Relaxed structures from a DFT study of the Si vacancy on Pd/Si-terminated Fe2P-type Pd2Si(11-21)

They can include metastable forms and reference structures, such as a clean host or a free molecule. Learned potentials proposed many of the starting structures, and made any amorphous part.

A slab (Pd144Si71), relaxed in r2SCAN with the first 84 atoms held:
215
Lattice="12.356 14.5252 0 -9.7175 14.5252 0 0 0 23" pbc="T T F"
Si -1.527 6.855 6.5
Si 5.831 6.855 6.5
Si -2.707 14.117 6.5
Si 4.651 14.117 6.5
Si 12.009 14.117 6.5
Si 3.471 21.38 6.5
Pd 1.24 1.457 6.57
Pd 0.06 8.72 6.57
Pd 7.418 8.72 6.57
Pd -1.12 15.982 6.57
Pd 6.238 15.982 6.57
Pd 5.058 23.245 6.57
Pd 3.045 3.58 7.006
Pd -5.493 10.842 7.006
Pd 1.865 10.842 7.006
Pd 9.223 10.842 7.006
Pd 0.685 18.105 7.006
Pd 8.043 18.105 7.006
Pd -1.606 4.472 7.059
Pd -3.866 6.394 7.059
Pd 3.492 6.394 7.059
Pd -2.786 11.734 7.059
Pd 4.572 11.734 7.059
Pd -5.046 13.657 7.059
Pd 2.312 13.657 7.059
Pd 9.67 13.657 7.059
Pd -3.966 18.997 7.059
Pd 3.392 18.997 7.059
Pd 1.132 20.919 7.059
Pd 2.212 26.259 7.059
Pd 0.713 6.084 7.435
Pd -2.647 8.942 7.435
Pd 4.711 8.942 7.435
Pd -7.824 13.347 7.435
Pd -0.466 13.347 7.435
Pd 6.891 13.347 7.435
Pd -3.826 16.205 7.435
Pd 3.531 16.205 7.435
Pd 10.889 16.205 7.435
Pd -1.646 20.609 7.435
Pd 5.712 20.609 7.435
Pd 2.351 23.468 7.435
Si 0.486 3.455 7.688
Si -5.206 8.296 7.688
Si 2.152 8.296 7.688
Si -0.694 10.717 7.688
Si 6.664 10.717 7.688
Si -6.385 15.559 7.688
Si 0.972 15.559 7.688
Si 8.33 15.559 7.688
Si -1.874 17.98 7.688
Si 5.484 17.98 7.688
Si -0.207 22.822 7.688
Si 4.304 25.243 7.688
Si -3.193 4.896 8.876
Si 4.165 4.896 8.876
Pd -1.606 6.761 8.946
Pd 5.751 6.761 8.946
Si -4.373 12.159 8.876
Si 2.985 12.159 8.876
Si 10.343 12.159 8.876
Pd -2.786 14.024 8.946
Pd 4.572 14.024 8.946
Pd 11.929 14.024 8.946
Si 1.805 19.422 8.876
Pd 3.392 21.286 8.946
Pd 1.379 1.621 9.382
Pd 1.826 4.435 9.435
Pd 0.199 8.884 9.382
Pd 7.557 8.884 9.382
Pd -4.452 9.776 9.435
Pd 2.905 9.776 9.435
Pd -6.712 11.698 9.435
Pd 0.646 11.698 9.435
Pd 8.004 11.698 9.435
Pd -0.981 16.146 9.382
Pd 6.377 16.146 9.382
Pd -5.632 17.038 9.435
Pd 1.726 17.038 9.435
Pd 9.083 17.038 9.435
Pd -0.534 18.961 9.435
Pd 6.824 18.961 9.435
Pd 5.197 23.409 9.382
Pd 0.546 24.301 9.435
Pd -0.966 4.162 9.835
Pd -3.309 18.682 9.841
Pd -4.311 6.977 9.884
Pd 3.05 6.982 9.914
Pd -2.148 11.441 9.856
Pd 5.214 11.426 9.862
Si -7.995 13.643 9.921
Si -0.64 13.64 9.93
Si 6.716 13.641 9.931
Pd -5.468 14.242 9.907
Pd 1.887 14.24 9.908
Pd 9.236 14.242 9.896
Pd 4.035 18.695 9.865
Si -1.817 20.909 9.924
Si 5.532 20.898 9.933
Pd 0.708 21.504 9.911
Pd 2.854 25.953 9.863
Si 0.529 6.355 9.956
Si -2.351 8.803 9.967
Si 4.997 8.786 9.986
Si -3.538 16.058 9.979
Si 3.825 16.059 9.974
Si 11.188 16.066 9.976
Si 2.646 23.322 9.973
Si -6.104 10.097 11.246
Si 0.079 17.364 11.249
Si 7.445 17.372 11.248
Si -1.106 24.631 11.248
Si 1.265 10.092 11.25
Si -7.272 17.385 11.268
Pd -5.68 19.207 11.311
Pd -4.529 11.945 11.378
Pd 2.839 11.935 11.376
Pd 1.662 19.204 11.374
Pd 9.049 19.215 11.38
Pd 0.478 26.48 11.374
Pd 0.114 2.464 11.787
Pd -1.752 6.992 11.761
Pd 5.58 6.958 11.771
Pd 1.02 7.735 11.826
Pd -1.09 9.721 11.791
Pd 6.272 9.696 11.809
Pd -2.93 14.212 11.769
Pd 4.436 14.205 11.767
Pd 11.767 14.25 11.765
Pd -7.491 14.99 11.823
Pd -0.137 15.006 11.832
Pd 7.221 15.007 11.832
Pd -2.263 16.956 11.803
Pd 5.094 16.956 11.803
Pd 3.261 21.464 11.761
Pd -1.318 22.266 11.832
Pd 6.044 22.261 11.832
Pd 3.91 24.21 11.806
Pd 1.347 5.013 12.142
Pd 3.455 9.106 12.108
Pd -3.897 9.152 12.11
Pd -7.292 12.234 12.056
Pd 7.439 12.248 12.061
Pd 0.082 12.254 12.059
Pd -5.078 16.439 12.113
Pd 2.28 16.422 12.11
Pd 9.639 16.413 12.113
Pd -1.085 19.506 12.063
Pd 6.281 19.505 12.062
Pd 1.097 23.696 12.109
Si -1.089 4.592 12.391
Si -2.366 11.786 12.43
Si 5 11.77 12.431
Si -3.516 19.046 12.388
Si 3.826 19.029 12.428
Si 2.632 26.3 12.428
Si -4.105 6.697 12.576
Si -5.288 13.976 12.585
Si 2.078 13.959 12.581
Si 9.434 13.972 12.587
Si 0.909 21.234 12.576
Si 3.205 6.592 12.674
Pd 2.362 2.969 13.668
Pd -6.158 10.262 13.705
Pd 1.171 10.27 13.717
Pd 8.551 10.266 13.715
Pd 0.016 17.524 13.718
Pd 7.357 17.516 13.711
Si 0.764 1.16 13.845
Si -0.43 8.389 13.807
Si 6.962 8.396 13.863
Si 5.767 15.644 13.857
Si -1.585 15.653 13.86
Si 4.607 22.917 13.863
Pd -5.233 19.431 14.041
Pd -0.352 6.045 14.11
Pd -8.884 13.301 14.101
Pd -1.517 13.28 14.123
Pd 5.842 13.267 14.125
Pd 4.672 20.534 14.114
Pd -2.653 20.556 14.103
Pd -3.028 4.942 14.195
Pd -4.187 12.21 14.185
Pd 3.172 12.186 14.191
Pd 2.006 19.47 14.189
Pd 0.819 26.73 14.192
Pd -0.598 3.232 14.307
Pd -2.658 7.769 14.293
Pd 4.717 7.772 14.289
Pd 3.523 15.033 14.28
Pd 10.876 15.035 14.305
Pd -3.842 15.056 14.275
Pd 2.362 22.318 14.27
Pd 1.933 7.707 14.394
Pd -1.719 10.475 14.363
Pd 5.639 10.474 14.376
Si -6.643 12.519 14.432
Si 0.731 12.525 14.444
Si 8.098 12.527 14.44
Pd -2.889 17.739 14.36
Pd 4.466 17.736 14.373
Si -0.418 19.796 14.439
Si 6.916 19.787 14.448
Pd 3.309 25.022 14.372
Si 3.388 9.748 14.528
Pd -6.617 14.929 14.462
Pd 0.748 14.934 14.459
Pd 8.095 14.935 14.465
Si 2.222 17.029 14.549
Pd -0.409 22.212 14.457
Pd 6.923 22.2 14.465
Si 1.057 24.304 14.544
Si -3.959 9.763 14.554
Si -5.172 17.041 14.562
Si 9.549 17.021 14.552

A slab (Pd144Si71), relaxed in r2SCAN with the first 84 atoms held:
215
Lattice="12.356 14.5252 0 -9.7175 14.5252 0 0 0 23" pbc="T T F"
Si -1.527 6.855 6.5
Si 5.831 6.855 6.5
Si -2.707 14.117 6.5
Si 4.651 14.117 6.5
Si 12.009 14.117 6.5
Si 3.471 21.38 6.5
Pd 1.24 1.457 6.57
Pd 0.06 8.72 6.57
Pd 7.418 8.72 6.57
Pd -1.12 15.982 6.57
Pd 6.238 15.982 6.57
Pd 5.058 23.245 6.57
Pd 3.045 3.58 7.006
Pd -5.493 10.842 7.006
Pd 1.865 10.842 7.006
Pd 9.223 10.842 7.006
Pd 0.685 18.105 7.006
Pd 8.043 18.105 7.006
Pd -1.606 4.472 7.059
Pd -3.866 6.394 7.059
Pd 3.492 6.394 7.059
Pd -2.786 11.734 7.059
Pd 4.572 11.734 7.059
Pd -5.046 13.657 7.059
Pd 2.312 13.657 7.059
Pd 9.67 13.657 7.059
Pd -3.966 18.997 7.059
Pd 3.392 18.997 7.059
Pd 1.132 20.919 7.059
Pd 2.212 26.259 7.059
Pd 0.713 6.084 7.435
Pd -2.647 8.942 7.435
Pd 4.711 8.942 7.435
Pd -7.824 13.347 7.435
Pd -0.466 13.347 7.435
Pd 6.891 13.347 7.435
Pd -3.826 16.205 7.435
Pd 3.531 16.205 7.435
Pd 10.889 16.205 7.435
Pd -1.646 20.609 7.435
Pd 5.712 20.609 7.435
Pd 2.351 23.468 7.435
Si 0.486 3.455 7.688
Si -5.206 8.296 7.688
Si 2.152 8.296 7.688
Si -0.694 10.717 7.688
Si 6.664 10.717 7.688
Si -6.385 15.559 7.688
Si 0.972 15.559 7.688
Si 8.33 15.559 7.688
Si -1.874 17.98 7.688
Si 5.484 17.98 7.688
Si -0.207 22.822 7.688
Si 4.304 25.243 7.688
Si -3.193 4.896 8.876
Si 4.165 4.896 8.876
Pd -1.606 6.761 8.946
Pd 5.751 6.761 8.946
Si -4.373 12.159 8.876
Si 2.985 12.159 8.876
Si 10.343 12.159 8.876
Pd -2.786 14.024 8.946
Pd 4.572 14.024 8.946
Pd 11.929 14.024 8.946
Si 1.805 19.422 8.876
Pd 3.392 21.286 8.946
Pd 1.379 1.621 9.382
Pd 1.826 4.435 9.435
Pd 0.199 8.884 9.382
Pd 7.557 8.884 9.382
Pd -4.452 9.776 9.435
Pd 2.905 9.776 9.435
Pd -6.712 11.698 9.435
Pd 0.646 11.698 9.435
Pd 8.004 11.698 9.435
Pd -0.981 16.146 9.382
Pd 6.377 16.146 9.382
Pd -5.632 17.038 9.435
Pd 1.726 17.038 9.435
Pd 9.083 17.038 9.435
Pd -0.534 18.961 9.435
Pd 6.824 18.961 9.435
Pd 5.197 23.409 9.382
Pd 0.546 24.301 9.435
Pd -0.963 4.131 9.899
Pd -4.269 6.983 9.87
Pd 3.091 6.978 9.871
Si -2.332 8.814 9.934
Si 5.028 8.816 9.935
Pd -2.142 11.404 9.909
Pd 5.215 11.402 9.908
Pd -5.453 14.241 9.862
Pd 1.906 14.243 9.867
Pd 9.25 14.238 9.851
Si -3.507 16.085 9.925
Si 3.847 16.078 9.932
Pd -3.325 18.668 9.909
Pd 4.035 18.672 9.915
Pd 0.727 21.504 9.87
Si 2.663 23.328 9.947
Pd 2.859 25.897 9.877
Si 0.528 6.354 9.978
Si -8.007 13.632 9.981
Si -0.654 13.618 9.978
Si 6.701 13.615 9.981
Si 11.215 16.071 9.957
Si -1.829 20.883 9.974
Si 5.522 20.878 9.979
Si -6.128 10.111 11.243
Si 1.228 10.119 11.245
Si 8.586 10.119 11.243
Si 0.046 17.384 11.246
Si 7.406 17.376 11.244
Si 2.383 2.814 11.286
Pd 3.959 4.702 11.377
Pd -4.567 11.977 11.377
Pd 2.791 11.981 11.378
Pd 10.15 11.978 11.387
Pd 1.61 19.242 11.381
Pd 8.967 19.24 11.368
Pd -3.763 21.17 11.745
Pd 2.432 28.404 11.701
Pd -1.381 6.612 11.759
Pd 1.207 7.746 11.819
Pd -1.07 9.525 11.838
Pd 6.291 9.534 11.841
Pd -2.576 13.901 11.754
Pd 4.788 13.905 11.755
Pd -7.34 14.979 11.837
Pd 0.023 15.011 11.819
Pd 7.389 15.004 11.826
Pd -2.249 16.797 11.835
Pd 5.11 16.795 11.835
Pd 3.576 21.194 11.754
Pd -1.159 22.275 11.822
Pd 6.196 22.264 11.821
Pd 3.935 24.061 11.848
Pd 0.112 2.234 11.857
Pd 9.705 16.566 12.034
Pd 1.105 4.877 12.1
Pd -3.834 9.304 12.063
Pd 3.531 9.311 12.06
Pd -7.419 12.147 12.066
Pd -0.053 12.149 12.1
Pd 7.306 12.151 12.1
Pd -5.016 16.554 12.059
Pd 2.35 16.572 12.059
Pd -1.233 19.416 12.098
Pd 6.136 19.408 12.099
Pd 1.173 23.831 12.06
Si -3.889 6.811 12.449
Si 3.481 6.821 12.431
Si -5.068 14.092 12.416
Si 2.296 14.093 12.435
Si 9.68 14.108 12.425
Si 1.104 21.351 12.446
Si -1.261 4.262 12.553
Si -2.437 11.561 12.58
Si 4.923 11.57 12.585
Si -3.628 18.829 12.574
Si 3.741 18.838 12.577
Si 2.571 26.099 12.576
Pd -5.958 10.157 13.71
Pd 1.415 10.15 13.713
Pd -7.154 17.402 13.707
Pd 0.23 17.412 13.713
Pd 7.597 17.404 13.71
Pd -0.946 24.68 13.708
Si -0.151 8.288 13.898
Si -1.325 15.539 13.896
Si 6.035 15.545 13.891
Si -2.514 22.804 13.899
Si 4.835 22.815 13.905
Pd 11.135 15.174 13.989
Pd -2.501 7.921 14.096
Pd 4.859 7.931 14.094
Pd -3.656 15.196 14.093
Pd 3.685 15.196 14.095
Pd 2.49 22.466 14.113
Pd -3.065 5.081 14.166
Pd 4.237 5.104 14.21
Pd -4.276 12.364 14.181
Pd 3.075 12.385 14.186
Pd 10.44 12.388 14.188
Pd 1.883 19.648 14.19
Pd 4.635 20.487 14.245
Pd 3.452 27.781 14.166
Pd -0.354 5.996 14.282
Pd -1.551 13.217 14.267
Pd 5.836 13.232 14.263
Pd -2.739 20.481 14.252
Pd -0.162 3.276 14.42
Pd 2.142 7.345 14.382
Si -3.656 9.976 14.445
Si 3.715 9.994 14.442
Si -6.764 12.301 14.449
Pd -6.318 14.605 14.36
Pd 0.954 14.609 14.389
Pd 8.366 14.653 14.394
Si 9.884 17.149 14.427
Si -4.859 17.25 14.422
Si 2.535 17.261 14.436
Pd -2.467 17.719 14.448
Pd 4.911 17.724 14.449
Pd -0.242 21.875 14.396
Pd 7.124 21.889 14.393
Si 1.342 24.515 14.447
Si 1.799 4.996 14.494
Pd -1.278 10.452 14.453
Pd 6.088 10.461 14.457
Si 0.614 12.266 14.517
Si 7.988 12.284 14.506
Si -0.577 19.526 14.52
Si 6.811 19.538 14.499
Pd 3.717 25.011 14.462

A slab (Pd144Si71), relaxed in r2SCAN with the first 84 atoms held:
215
Lattice="12.356 14.5252 0 -9.7175 14.5252 0 0 0 23" pbc="T T F"
Si -1.527 6.855 6.5
Si 5.831 6.855 6.5
Si -2.707 14.117 6.5
Si 4.651 14.117 6.5
Si 12.009 14.117 6.5
Si 3.471 21.38 6.5
Pd 1.24 1.457 6.57
Pd 0.06 8.72 6.57
Pd 7.418 8.72 6.57
Pd -1.12 15.982 6.57
Pd 6.238 15.982 6.57
Pd 5.058 23.245 6.57
Pd 3.045 3.58 7.006
Pd -5.493 10.842 7.006
Pd 1.865 10.842 7.006
Pd 9.223 10.842 7.006
Pd 0.685 18.105 7.006
Pd 8.043 18.105 7.006
Pd -1.606 4.472 7.059
Pd -3.866 6.394 7.059
Pd 3.492 6.394 7.059
Pd -2.786 11.734 7.059
Pd 4.572 11.734 7.059
Pd -5.046 13.657 7.059
Pd 2.312 13.657 7.059
Pd 9.67 13.657 7.059
Pd -3.966 18.997 7.059
Pd 3.392 18.997 7.059
Pd 1.132 20.919 7.059
Pd 2.212 26.259 7.059
Pd 0.713 6.084 7.435
Pd -2.647 8.942 7.435
Pd 4.711 8.942 7.435
Pd -7.824 13.347 7.435
Pd -0.466 13.347 7.435
Pd 6.891 13.347 7.435
Pd -3.826 16.205 7.435
Pd 3.531 16.205 7.435
Pd 10.889 16.205 7.435
Pd -1.646 20.609 7.435
Pd 5.712 20.609 7.435
Pd 2.351 23.468 7.435
Si 0.486 3.455 7.688
Si -5.206 8.296 7.688
Si 2.152 8.296 7.688
Si -0.694 10.717 7.688
Si 6.664 10.717 7.688
Si -6.385 15.559 7.688
Si 0.972 15.559 7.688
Si 8.33 15.559 7.688
Si -1.874 17.98 7.688
Si 5.484 17.98 7.688
Si -0.207 22.822 7.688
Si 4.304 25.243 7.688
Si -3.193 4.896 8.876
Si 4.165 4.896 8.876
Pd -1.606 6.761 8.946
Pd 5.751 6.761 8.946
Si -4.373 12.159 8.876
Si 2.985 12.159 8.876
Si 10.343 12.159 8.876
Pd -2.786 14.024 8.946
Pd 4.572 14.024 8.946
Pd 11.929 14.024 8.946
Si 1.805 19.422 8.876
Pd 3.392 21.286 8.946
Pd 1.379 1.621 9.382
Pd 1.826 4.435 9.435
Pd 0.199 8.884 9.382
Pd 7.557 8.884 9.382
Pd -4.452 9.776 9.435
Pd 2.905 9.776 9.435
Pd -6.712 11.698 9.435
Pd 0.646 11.698 9.435
Pd 8.004 11.698 9.435
Pd -0.981 16.146 9.382
Pd 6.377 16.146 9.382
Pd -5.632 17.038 9.435
Pd 1.726 17.038 9.435
Pd 9.083 17.038 9.435
Pd -0.534 18.961 9.435
Pd 6.824 18.961 9.435
Pd 5.197 23.409 9.382
Pd 0.546 24.301 9.435
Pd -5.498 14.237 9.835
Pd -3.299 18.614 9.816
Pd -0.964 4.146 9.887
Pd -4.268 6.979 9.873
Pd 3.105 6.971 9.883
Si -2.334 8.808 9.935
Si 5.029 8.82 9.916
Pd -2.144 11.419 9.899
Pd 5.217 11.404 9.914
Si -0.645 13.623 9.928
Pd 1.911 14.242 9.87
Pd 9.26 14.243 9.86
Si 3.855 16.081 9.933
Si 11.203 16.076 9.936
Pd 4.045 18.665 9.892
Pd 0.728 21.501 9.868
Si 2.665 23.335 9.936
Pd 2.853 25.935 9.908
Si 0.526 6.354 9.969
Si -8.026 13.607 9.975
Si 6.699 13.611 9.977
Si -3.506 16.062 10.003
Si -1.866 20.846 10.015
Si 5.525 20.881 9.973
Si -6.119 10.125 11.246
Si 1.224 10.126 11.245
Si 8.579 10.121 11.247
Si -7.289 17.371 11.238
Si 0.054 17.397 11.243
Si 7.416 17.381 11.244
Pd -4.55 11.997 11.363
Pd 2.794 11.975 11.373
Pd 10.144 11.976 11.378
Pd -5.703 19.184 11.37
Pd 1.642 19.227 11.371
Pd 8.98 19.24 11.379
Pd 0.095 2.305 11.826
Pd -1.426 6.689 11.759
Pd 1.189 7.759 11.797
Pd 6.277 9.498 11.832
Pd -1.078 9.565 11.824
Pd 4.769 13.916 11.759
Pd -7.393 14.999 11.819
Pd -0.025 14.996 11.776
Pd 7.375 15.002 11.812
Pd 5.125 16.807 11.837
Pd -3.691 21.012 11.821
Pd 3.587 21.2 11.759
Pd -1.154 22.283 11.805
Pd 6.195 22.275 11.814
Pd 3.935 24.073 11.83
Pd 2.364 28.475 11.762
Pd -2.866 14.21 11.92
Pd -2.247 16.94 11.879
Pd -4.974 16.393 12.009
Pd 2.375 16.518 12.029
Pd 1.113 4.919 12.079
Pd -3.835 9.306 12.061
Pd 3.516 9.305 12.061
Pd 7.299 12.133 12.107
Pd -7.398 12.154 12.093
Pd -0.052 12.17 12.079
Pd 9.701 16.557 12.065
Pd 6.142 19.423 12.1
Pd 1.176 23.83 12.057
Pd -1.165 19.463 12.153
Si -3.907 6.819 12.446
Si 3.477 6.817 12.387
Si 2.271 14.074 12.433
Si 9.626 14.08 12.444
Si 1.1 21.335 12.426
Si -2.434 11.647 12.517
Si -5.208 14.053 12.499
Si -1.257 4.32 12.575
Si 4.911 11.551 12.579
Si 3.76 18.835 12.568
Si 2.556 26.109 12.565
Si -3.784 18.619 12.935
Pd -7.25 17.388 13.614
Pd -5.963 10.14 13.713
Pd 1.38 10.134 13.711
Pd 0.323 17.37 13.665
Pd 7.576 17.381 13.706
Pd -0.962 24.615 13.714
Si -1.395 15.535 13.769
Si -0.195 8.269 13.855
Si -8.753 15.537 13.877
Si 6 15.5 13.876
Si -2.532 22.709 13.854
Si 4.816 22.789 13.88
Pd 4.084 5.248 14.137
Pd -2.535 7.93 14.12
Pd 4.844 7.925 14.077
Pd -4.302 12.389 14.137
Pd 3.656 15.172 14.113
Pd 10.985 15.172 14.14
Pd 2.465 22.453 14.112
Pd -3.149 5.11 14.193
Pd 3.017 12.37 14.186
Pd 10.36 12.364 14.198
Pd -1.592 13.245 14.197
Pd 1.883 19.645 14.182
Pd 3.405 27.727 14.249
Pd -0.421 5.945 14.26
Pd 2.08 7.329 14.347
Pd 5.761 13.175 14.268
Pd 0.909 14.583 14.344
Pd 4.605 20.465 14.26
Si -3.667 9.997 14.425
Si 3.691 9.993 14.43
Pd 6.08 10.415 14.442
Pd -1.312 10.48 14.427
Pd 8.26 14.552 14.389
Pd -6.448 14.66 14.405
Si 9.852 17.249 14.446
Si 2.572 17.265 14.42
Pd -2.774 20.392 14.373
Pd -0.26 21.796 14.373
Pd 7.094 21.852 14.389
Si 1.348 24.537 14.426
Pd 3.719 24.975 14.445
Pd -0.157 3.179 14.474
Si 1.719 4.956 14.54
Si 7.926 12.206 14.537
Si -6.764 12.283 14.509
Si 0.563 12.251 14.529
Pd 4.921 17.696 14.463
Si 6.768 19.503 14.536
Pd -4.755 17.146 14.561
Pd -2.177 17.663 14.578
Si -0.549 19.461 14.565

A slab (Pd144Si71), relaxed in r2SCAN with the first 84 atoms held:
215
Lattice="12.356 14.5252 0 -9.7175 14.5252 0 0 0 23" pbc="T T F"
Si -1.527 6.855 6.5
Si 5.831 6.855 6.5
Si -2.707 14.117 6.5
Si 4.651 14.117 6.5
Si 12.009 14.117 6.5
Si 3.471 21.38 6.5
Pd 1.24 1.457 6.57
Pd 0.06 8.72 6.57
Pd 7.418 8.72 6.57
Pd -1.12 15.982 6.57
Pd 6.238 15.982 6.57
Pd 5.058 23.245 6.57
Pd 3.045 3.58 7.006
Pd -5.493 10.842 7.006
Pd 1.865 10.842 7.006
Pd 9.223 10.842 7.006
Pd 0.685 18.105 7.006
Pd 8.043 18.105 7.006
Pd -1.606 4.472 7.059
Pd -3.866 6.394 7.059
Pd 3.492 6.394 7.059
Pd -2.786 11.734 7.059
Pd 4.572 11.734 7.059
Pd -5.046 13.657 7.059
Pd 2.312 13.657 7.059
Pd 9.67 13.657 7.059
Pd -3.966 18.997 7.059
Pd 3.392 18.997 7.059
Pd 1.132 20.919 7.059
Pd 2.212 26.259 7.059
Pd 0.713 6.084 7.435
Pd -2.647 8.942 7.435
Pd 4.711 8.942 7.435
Pd -7.824 13.347 7.435
Pd -0.466 13.347 7.435
Pd 6.891 13.347 7.435
Pd -3.826 16.205 7.435
Pd 3.531 16.205 7.435
Pd 10.889 16.205 7.435
Pd -1.646 20.609 7.435
Pd 5.712 20.609 7.435
Pd 2.351 23.468 7.435
Si 0.486 3.455 7.688
Si -5.206 8.296 7.688
Si 2.152 8.296 7.688
Si -0.694 10.717 7.688
Si 6.664 10.717 7.688
Si -6.385 15.559 7.688
Si 0.972 15.559 7.688
Si 8.33 15.559 7.688
Si -1.874 17.98 7.688
Si 5.484 17.98 7.688
Si -0.207 22.822 7.688
Si 4.304 25.243 7.688
Si -3.193 4.896 8.876
Si 4.165 4.896 8.876
Pd -1.606 6.761 8.946
Pd 5.751 6.761 8.946
Si -4.373 12.159 8.876
Si 2.985 12.159 8.876
Si 10.343 12.159 8.876
Pd -2.786 14.024 8.946
Pd 4.572 14.024 8.946
Pd 11.929 14.024 8.946
Si 1.805 19.422 8.876
Pd 3.392 21.286 8.946
Pd 1.379 1.621 9.382
Pd 1.826 4.435 9.435
Pd 0.199 8.884 9.382
Pd 7.557 8.884 9.382
Pd -4.452 9.776 9.435
Pd 2.905 9.776 9.435
Pd -6.712 11.698 9.435
Pd 0.646 11.698 9.435
Pd 8.004 11.698 9.435
Pd -0.981 16.146 9.382
Pd 6.377 16.146 9.382
Pd -5.632 17.038 9.435
Pd 1.726 17.038 9.435
Pd 9.083 17.038 9.435
Pd -0.534 18.961 9.435
Pd 6.824 18.961 9.435
Pd 5.197 23.409 9.382
Pd 0.546 24.301 9.435
Pd -0.966 4.055 9.808
Pd -4.271 6.985 9.877
Pd 3.074 6.982 9.888
Pd -2.141 11.382 9.906
Pd 5.211 11.416 9.898
Pd -5.449 14.247 9.871
Pd 1.908 14.239 9.877
Pd 9.253 14.234 9.888
Si -3.529 16.061 9.947
Pd -3.33 18.682 9.908
Pd 4.034 18.671 9.908
Pd 0.72 21.508 9.883
Pd 2.857 25.928 9.905
Si 0.558 6.403 9.988
Si -2.328 8.806 9.966
Si 5.024 8.808 9.958
Si -8.008 13.63 9.973
Si -0.647 13.626 9.97
Si 6.705 13.625 9.971
Si 11.175 16.019 9.96
Si 3.839 16.07 9.956
Si -1.825 20.899 9.958
Si 5.524 20.893 9.971
Si 2.664 23.333 9.955
Si -6.129 10.119 11.246
Si 0.057 17.378 11.246
Si 7.39 17.366 11.24
Si -1.113 24.627 11.238
Si 2.396 2.86 11.264
Si 1.227 10.059 11.28
Pd 3.943 4.722 11.374
Pd -4.563 11.979 11.375
Pd 2.786 11.959 11.386
Pd 10.16 11.953 11.384
Pd 1.619 19.245 11.379
Pd 8.937 19.241 11.368
Pd -2.577 13.893 11.743
Pd 4.695 13.99 11.728
Pd 3.549 21.23 11.742
Pd 2.364 28.452 11.734
Pd -1.36 6.561 11.777
Pd 6.304 9.614 11.832
Pd -7.344 14.991 11.833
Pd 0.012 15.015 11.825
Pd 7.335 15.006 11.848
Pd -2.254 16.808 11.824
Pd 5.103 16.84 11.85
Pd -3.91 21.314 11.775
Pd -1.212 22.261 11.837
Pd 6.174 22.279 11.835
Pd 3.933 24.092 11.85
Pd 0.12 2.204 11.862
Pd 1.234 7.711 11.916
Pd -1.057 9.489 11.861
Pd 0.937 4.899 11.987
Pd 3.54 9.246 12.076
Pd -3.843 9.287 12.053
Pd -7.376 12.182 12.074
Pd -0.072 12.168 12.069
Pd 7.366 12.201 12.068
Pd 9.664 16.512 12.05
Pd -5.042 16.559 12.07
Pd 2.328 16.565 12.075
Pd -1.186 19.438 12.072
Pd 6.15 19.456 12.069
Pd 1.156 23.767 12.06
Si -1.313 4.107 12.311
Si -3.551 18.896 12.426
Si -3.937 6.82 12.465
Si -2.409 11.538 12.512
Si 4.964 11.669 12.533
Si 9.601 14.028 12.511
Si -5.095 14.071 12.482
Si 2.265 14.088 12.457
Si 3.778 18.901 12.528
Si 1.066 21.318 12.498
Si 2.605 26.143 12.528
Si 3.417 6.781 12.558
Pd 2.494 3.098 13.663
Pd -5.977 10.31 13.706
Pd 1.462 10.355 13.675
Pd 0.183 17.532 13.724
Pd 7.56 17.582 13.71
Pd -0.966 24.801 13.688
Si 7.136 8.407 13.915
Si -1.347 15.651 13.91
Si -0.408 5.943 14.014
Pd -2.425 7.852 13.998
Si -8.676 15.744 14.005
Si 6.018 15.696 13.955
Si 4.849 22.95 13.95
Pd -2.76 5.025 14.143
Pd -3.657 15.173 14.078
Pd 3.718 15.217 14.11
Pd 11.102 15.211 14.089
Pd -5.08 19.5 14.116
Pd 2.55 22.44 14.113
Pd 4.781 7.957 14.198
Pd -4.081 12.321 14.169
Pd 3.166 12.477 14.203
Pd -1.441 13.326 14.246
Pd 5.938 13.34 14.175
Pd -8.743 13.361 14.198
Pd 2.065 19.61 14.189
Pd -2.576 20.613 14.173
Pd 4.813 20.597 14.209
Pd 0.894 26.873 14.186
Pd 2.024 5.956 14.253
Pd -0.333 3.464 14.382
Pd 0.211 8.107 14.43
Si 3.721 10.102 14.377
Pd -1.383 10.547 14.406
Pd 6.043 10.55 14.447
Si 0.723 12.454 14.442
Si 8.129 12.483 14.423
Si -6.535 12.558 14.379
Pd 0.969 14.847 14.415
Pd 8.323 14.91 14.441
Pd -6.405 14.979 14.446
Pd -2.632 17.801 14.382
Pd 4.746 17.82 14.436
Si -0.396 19.756 14.415
Si 7.052 19.83 14.355
Pd -0.213 22.158 14.422
Pd 7.174 22.231 14.43
Pd 3.578 25.08 14.437
Si -3.683 9.863 14.455
Si -4.982 17.137 14.505
Si 9.769 17.098 14.528
Si 2.438 17.173 14.496
Si 1.275 24.417 14.475
